Relaxed structures: Fm-3m NaCl(100) on Pa-3 FeS2(100)

2 cells of NaCl(100) on 1 of FeS2(100), with [010] along [010]; the film is strained by −2.9% and −2.9% in the plane and +1.3% along its normal. The learned potential PET-MAD placed the film on the substrate, for up to three pairs of terminations. DFT then relaxed up to 6 Å on each side of the interface, with the rest of the substrate held and the rest of the film rigid, and the same atoms of each slab alone.

The interface (14 Cl, 18 Fe, 14 Na and 36 S atoms), relaxed in r2SCAN+rVV10:
82
Lattice="5.3892 0 0 0 5.3892 0 0 0 56" pbc="T T F"
S 4.743 2.061 6.811
S 3.337 4.755 6.814
Fe 5.34 0.066 7.531
Fe 2.745 2.758 7.531
S 0.63 3.357 7.948
S 2.064 0.661 7.95
S 4.77 0.629 9.482
S 3.316 3.322 9.483
Fe 5.384 2.689 10.094
Fe 2.704 5.382 10.095
S 2.068 2.064 10.71
S 0.629 4.759 10.71
S 4.77 2.075 12.154
S 3.314 4.77 12.154
Fe 0 0 12.773
Fe 2.695 2.695 12.773
S 2.075 0.619 13.392
S 0.619 3.314 13.392
S 4.77 0.619 14.849
S 3.314 3.314 14.849
Fe 2.695 0 15.468
Fe 0 2.695 15.468
S 2.075 2.075 16.087
S 0.619 4.77 16.087
S 4.77 2.075 17.543
S 3.314 4.77 17.543
Fe 0 0 18.162
Fe 2.695 2.695 18.162
S 2.075 0.619 18.782
S 0.619 3.314 18.782
S 4.77 0.619 20.238
S 3.314 3.314 20.238
Fe 2.695 0 20.857
Fe 0 2.695 20.857
S 2.075 2.075 21.476
S 0.619 4.77 21.476
S 4.77 2.075 22.933
S 3.314 4.77 22.933
Fe 0 0 23.552
Fe 2.695 2.695 23.552
S 2.075 0.619 24.171
S 0.619 3.314 24.171
S 4.765 0.621 25.618
S 3.319 3.316 25.618
Fe 5.388 2.691 26.244
Fe 2.695 5.385 26.245
S 2.074 2.066 26.863
S 0.62 4.76 26.864
S 4.761 2.034 28.369
S 3.322 4.728 28.369
Fe 2.657 2.627 28.86
Fe 0.036 5.321 28.86
S 2.068 0.632 29.528
S 0.625 3.326 29.528
Cl 5.315 0.391 32.174
Cl 2.764 3.086 32.175
Na 2.645 0.381 32.303
Na 0.044 3.076 32.303
Na 5.367 0.376 35.033
Na 2.708 3.071 35.033
Cl 2.674 0.376 35.066
Cl 0.012 3.071 35.066
Na 2.69 0.374 37.87
Cl 5.384 0.374 37.87
Cl 2.69 3.068 37.87
Na 5.384 3.068 37.87
Cl 2.69 0.374 40.683
Na 5.384 0.374 40.683
Na 2.69 3.068 40.683
Cl 5.384 3.068 40.683
Na 2.69 0.374 43.496
Cl 5.384 0.374 43.496
Cl 2.69 3.068 43.496
Na 5.384 3.068 43.496
Na 0.006 0.38 46.326
Cl 2.696 0.377 46.295
Cl 0.002 3.071 46.295
Na 2.701 3.075 46.326
Na 2.695 0.377 49.061
Na 0 3.071 49.061
Cl 0 0.376 49.178
Cl 2.695 3.07 49.178

The strained slab of Fm-3m NaCl(100) alone (14 Cl and 14 Na atoms), relaxed in r2SCAN+rVV10:
28
Lattice="5.3892 0 0 0 5.3892 0 0 0 30.24" pbc="T T F"
Cl 5.385 0.355 6.631
Cl 2.689 3.05 6.63
Na 2.687 0.357 6.744
Na 5.388 3.05 6.751
Cl 2.684 0.357 9.505
Na 5.376 0.359 9.466
Na 2.686 3.052 9.466
Cl 5.379 3.051 9.507
Na 2.683 0.358 12.302
Cl 5.378 0.358 12.302
Cl 2.683 3.052 12.302
Na 5.378 3.052 12.302
Cl 2.683 0.358 15.115
Na 5.378 0.358 15.115
Na 2.683 3.052 15.115
Cl 5.378 3.052 15.115
Na 2.683 0.358 17.927
Cl 5.378 0.358 17.927
Cl 2.683 3.052 17.927
Na 5.378 3.052 17.927
Cl 2.69 0.36 20.726
Cl 5.384 3.055 20.726
Na 0 0.364 20.757
Na 2.694 3.059 20.757
Na 2.688 0.361 23.492
Na 5.383 3.055 23.492
Cl 5.383 0.36 23.61
Cl 2.689 3.054 23.61
